Relaxed point defects in Ge2Sn (Imm2)

Each is one defect in a periodic cell, named by the atoms that it adds and removes. Nearby atoms may have rearranged, and its site needn't be the most stable one. Unless it was free, the lattice is the bulk crystal's, which may come from another functional.

P in place of one Sn atom (Ge32PSn15), relaxed in r2SCAN:
48
Lattice="8.4487 0 -5.9873 -16.8974 0 0 0 12.6743 0" pbc="T T T"
Ge -4.194 0.022 -5.969
Ge 4.194 0.022 -5.969
Sn 0 4.248 -5.974
P -8.449 4.264 -5.976
Sn -8.449 8.437 -5.979
Sn -4.182 8.394 -5.977
Sn 0 8.432 -5.982
Sn 4.182 8.394 -5.977
Ge 0 12.662 -5.978
Sn -4.263 4.248 -5.933
Sn 4.263 4.248 -5.933
Ge 0 2.005 -4.56
Ge -8.449 2.161 -4.645
Ge -4.204 10.657 -4.575
Ge 4.204 10.657 -4.575
Ge -4.194 2.023 -4.511
Ge 4.194 2.023 -4.511
Ge -8.449 10.7 -4.535
Ge 0 10.66 -4.536
Ge -8.449 6.226 -4.446
Ge -4.179 6.317 -4.292
Ge 0 6.342 -4.341
Ge 4.179 6.317 -4.292
Sn -10.552 2.12 -3.011
Sn -6.346 2.12 -3.011
Ge -10.564 6.288 -3.017
Ge -6.333 6.288 -3.017
Sn -10.576 10.582 -2.999
Sn -6.321 10.582 -2.999
Sn -2.121 10.585 -2.974
Sn 2.121 10.585 -2.974
Sn -2.064 2.096 -2.939
Sn 2.064 2.096 -2.939
Ge -2.05 6.33 -2.917
Ge 2.05 6.33 -2.917
Ge -10.532 8.324 -1.6
Ge -6.366 8.324 -1.6
Ge -10.595 4.321 -1.546
Ge -6.302 4.321 -1.546
Ge -2.124 8.355 -1.53
Ge 2.124 8.355 -1.53
Ge -10.539 0.007 -1.374
Ge -6.358 0.007 -1.374
Ge -1.971 4.322 -1.433
Ge 1.971 4.322 -1.433
Ge -14.77 0 -1.331
Ge -2.127 0 -1.331
Ge 0 0.046 -0.007

P in place of one Ge atom (Ge31PSn16), relaxed in r2SCAN:
48
Lattice="8.4487 0 -5.9873 -16.8974 0 0 0 12.6743 0" pbc="T T T"
Ge -4.21 0.001 -5.982
Ge 4.21 0.001 -5.982
Sn -8.449 4.247 -5.961
Sn -4.207 4.249 -5.986
Sn 4.207 4.249 -5.986
Sn 0 4.254 -5.958
Sn -8.449 8.43 -5.977
Sn -4.214 8.426 -5.959
Sn 0 8.424 -5.976
Sn 4.214 8.426 -5.959
Ge 0 12.669 -5.959
Ge -8.449 0.025 -5.947
Ge -4.236 2.012 -4.572
Ge 4.236 2.012 -4.572
P -8.449 2.01 -4.548
Ge 0 2.01 -4.546
Ge -8.449 10.671 -4.525
Ge -4.204 10.672 -4.542
Ge 0 10.656 -4.542
Ge 4.204 10.672 -4.542
Ge -8.449 6.341 -4.315
Ge -4.206 6.329 -4.331
Ge 0 6.345 -4.326
Ge 4.206 6.329 -4.331
Sn -10.547 2.083 -2.992
Sn -6.35 2.083 -2.992
Sn -2.125 2.086 -2.982
Sn 2.125 2.086 -2.982
Ge -10.571 6.34 -2.983
Ge -6.326 6.34 -2.983
Ge -2.098 6.337 -2.958
Ge 2.098 6.337 -2.958
Sn -10.574 10.576 -2.985
Sn -6.324 10.576 -2.985
Sn -2.098 10.59 -2.96
Sn 2.098 10.59 -2.96
Ge -10.534 4.33 -1.568
Ge -6.364 4.33 -1.568
Ge -10.564 8.344 -1.552
Ge -6.334 8.344 -1.552
Ge -2.12 4.308 -1.545
Ge 2.12 4.308 -1.545
Ge -2.12 8.35 -1.539
Ge 2.12 8.35 -1.539
Ge -10.535 12.659 -1.35
Ge -6.362 12.659 -1.35
Ge -14.777 0.019 -1.327
Ge -2.12 0.019 -1.327
